Relaxed surfaces of Ni3Mg2P (R-3m)

Miller indices refer to the conventional cell with roughly a = 4.9 Å, c = 10.9 Å. A slab's termination, or an adsorbate's site, needn't be the most stable one. Unless it was free, the lattice is the bulk crystal's, which may come from another functional.

A (0001) slab (8 Mg, 12 Ni and 4 P atoms), relaxed in RPBE:
24
Lattice="5.0362 0 0 0 8.723 0 0 0 21.6266" pbc="T T F"
P 0 8.676 7.313
Mg 2.518 1.372 7.614
Mg 0 5.865 7.655
Ni 0 1.485 8.95
Ni 1.282 3.657 9.044
Ni 3.754 3.657 9.044
Ni 1.279 7.952 9.022
Ni 3.757 7.952 9.022
Ni 2.518 5.784 9.094
Mg 2.518 1.467 10.389
Mg 0 5.799 10.365
P 0 2.865 10.775
P 2.518 7.312 10.851
Mg 0 8.71 11.237
Mg 2.518 4.378 11.262
Ni 0 4.392 12.532
Ni 1.239 2.225 12.605
Ni 3.797 2.225 12.605
Ni 1.236 6.52 12.583
Ni 3.801 6.52 12.583
Ni 2.518 8.692 12.677
Mg 0 0.082 14.013
Mg 2.518 4.312 13.972
P 2.518 1.501 14.313

A (0001) slab with H added as an adsorbate (1 H, 8 Mg, 12 Ni and 4 P atoms), relaxed in RPBE with the first 13 atoms held:
25
Lattice="5.0362 0 0 0 8.723 0 0 0 21.6266" pbc="T T F"
P 0 8.676 6.063
Mg 2.518 1.372 6.364
Mg 0 5.865 6.405
Ni 0 1.485 7.7
Ni 1.282 3.657 7.794
Ni 3.754 3.657 7.794
Ni 2.518 5.784 7.844
Ni 1.279 7.952 7.772
Ni 3.757 7.952 7.772
Mg 2.518 1.467 9.139
Mg 0 5.799 9.115
P 0 2.865 9.525
P 2.518 7.312 9.601
Mg 2.518 4.376 10.011
Mg 0 8.708 9.995
Ni 1.243 2.215 11.338
Ni 3.793 2.215 11.338
Ni 0 4.366 11.314
Ni 1.257 6.525 11.362
Ni 3.779 6.525 11.362
Ni 2.518 8.697 11.409
H 0 5.801 12.23
Mg 2.518 4.229 12.728
Mg 0 0.189 12.773
P 2.518 1.485 13.071

A (0001) slab with H added as an adsorbate (1 H, 8 Mg, 12 Ni and 4 P atoms), relaxed in RPBE with the first 13 atoms held:
25
Lattice="5.0362 0 0 0 8.723 0 0 0 21.6266" pbc="T T F"
P 0 8.676 6.063
Mg 2.518 1.372 6.364
Mg 0 5.865 6.405
Ni 0 1.485 7.7
Ni 1.282 3.657 7.794
Ni 3.754 3.657 7.794
Ni 2.518 5.784 7.844
Ni 1.279 7.952 7.772
Ni 3.757 7.952 7.772
Mg 2.518 1.467 9.139
Mg 0 5.799 9.115
P 0 2.865 9.525
P 2.518 7.312 9.601
Mg 2.518 4.381 10.015
Mg 0 8.696 9.998
Ni 1.241 2.208 11.349
Ni 3.795 2.208 11.349
Ni 0 4.375 11.273
Ni 1.239 6.504 11.416
Ni 3.797 6.504 11.416
Ni 2.518 8.674 11.492
H 2.518 7.121 12.359
Mg 2.518 4.307 12.73
Mg 0 0.131 12.771
P 2.518 1.557 13.082

A (0001) slab with OH added as an adsorbate (1 H, 8 Mg, 12 Ni, 1 O and 4 P atoms), relaxed in RPBE with the first 13 atoms held:
26
Lattice="5.0362 0 0 0 8.723 0 0 0 21.6266" pbc="T T F"
P 0 8.676 6.063
Mg 2.518 1.372 6.364
Mg 0 5.865 6.405
Ni 0 1.485 7.7
Ni 1.282 3.657 7.794
Ni 3.754 3.657 7.794
Ni 2.518 5.784 7.844
Ni 1.279 7.952 7.772
Ni 3.757 7.952 7.772
Mg 2.518 1.467 9.139
Mg 0 5.799 9.115
P 0 2.865 9.525
P 2.518 7.312 9.601
Mg 2.518 4.35 10.072
Mg 0.001 0.012 10.355
Ni 5.035 4.398 11.26
Ni 1.242 6.466 11.265
Ni 3.794 6.465 11.264
Ni 2.519 8.717 11.34
Ni 1.252 2.284 11.39
Ni 3.787 2.28 11.387
Mg 2.551 4.326 12.933
P 2.519 1.442 13.01
Mg 2.535 7.373 13.453
O 2.54 5.669 14.456
H 2.184 5.473 15.334

A (0001) slab with OH added as an adsorbate (1 H, 8 Mg, 12 Ni, 1 O and 4 P atoms), relaxed in RPBE with the first 13 atoms held:
26
Lattice="5.0362 0 0 0 8.723 0 0 0 21.6266" pbc="T T F"
P 0 8.676 6.063
Mg 2.518 1.372 6.364
Mg 0 5.865 6.405
Ni 0 1.485 7.7
Ni 1.282 3.657 7.794
Ni 3.754 3.657 7.794
Ni 2.518 5.784 7.844
Ni 1.279 7.952 7.772
Ni 3.757 7.952 7.772
Mg 2.518 1.467 9.139
Mg 0 5.799 9.115
P 0 2.865 9.525
P 2.518 7.312 9.601
Mg 0.016 0.001 10.038
Mg 2.506 4.392 10.015
Ni 3.832 2.225 11.344
Ni 0.003 4.381 11.263
Ni 3.765 6.471 11.254
Ni 1.271 2.234 11.354
Ni 1.253 6.59 11.446
Ni 2.595 8.719 11.364
Mg 2.554 4.284 12.73
Mg 0.07 0.276 12.964
P 2.573 1.522 13.058
O 0.609 7.16 13.414
H 4.943 6.515 13.605

A (0001) slab with OH added as an adsorbate (1 H, 8 Mg, 12 Ni, 1 O and 4 P atoms), relaxed in RPBE with the first 13 atoms held:
26
Lattice="5.0362 0 0 0 8.723 0 0 0 21.6266" pbc="T T F"
P 0 8.676 6.063
Mg 2.518 1.372 6.364
Mg 0 5.865 6.405
Ni 0 1.485 7.7
Ni 1.282 3.657 7.794
Ni 3.754 3.657 7.794
Ni 2.518 5.784 7.844
Ni 1.279 7.952 7.772
Ni 3.757 7.952 7.772
Mg 2.518 1.467 9.139
Mg 0 5.799 9.115
P 0 2.865 9.525
P 2.518 7.312 9.601
Mg 0 0.017 10.016
Mg 2.518 4.406 10.016
Ni 2.518 0.01 11.345
Ni 1.243 2.226 11.336
Ni 3.793 2.226 11.336
Ni 0 4.368 11.253
Ni 1.259 6.555 11.37
Ni 3.777 6.555 11.37
Mg 2.518 4.22 12.722
Mg 0 0.408 12.938
O 0 7.153 13.022
P 2.518 1.507 13.078
H 0 6.459 13.697

A (0001) slab with OH added as an adsorbate (1 H, 8 Mg, 12 Ni, 1 O and 4 P atoms), relaxed in RPBE with the first 13 atoms held:
26
Lattice="5.0362 0 0 0 8.723 0 0 0 21.6266" pbc="T T F"
P 0 8.676 6.063
Mg 2.518 1.372 6.364
Mg 0 5.865 6.405
Ni 0 1.485 7.7
Ni 1.282 3.657 7.794
Ni 3.754 3.657 7.794
Ni 2.518 5.784 7.844
Ni 1.279 7.952 7.772
Ni 3.757 7.952 7.772
Mg 2.518 1.467 9.139
Mg 0 5.799 9.115
P 0 2.865 9.525
P 2.518 7.312 9.601
Mg 2.509 4.369 10.058
Mg 5.032 0.009 10.299
Ni 1.282 2.262 11.312
Ni 3.781 2.279 11.339
Ni 5 4.401 11.281
Ni 1.229 6.487 11.257
Ni 3.755 6.461 11.289
Ni 2.528 8.679 11.388
Mg 2.245 4.476 12.885
P 2.569 1.468 13.017
Mg 0.083 2.528 13.589
O 1.067 4.028 14.483
H 0.61 4.771 14.906
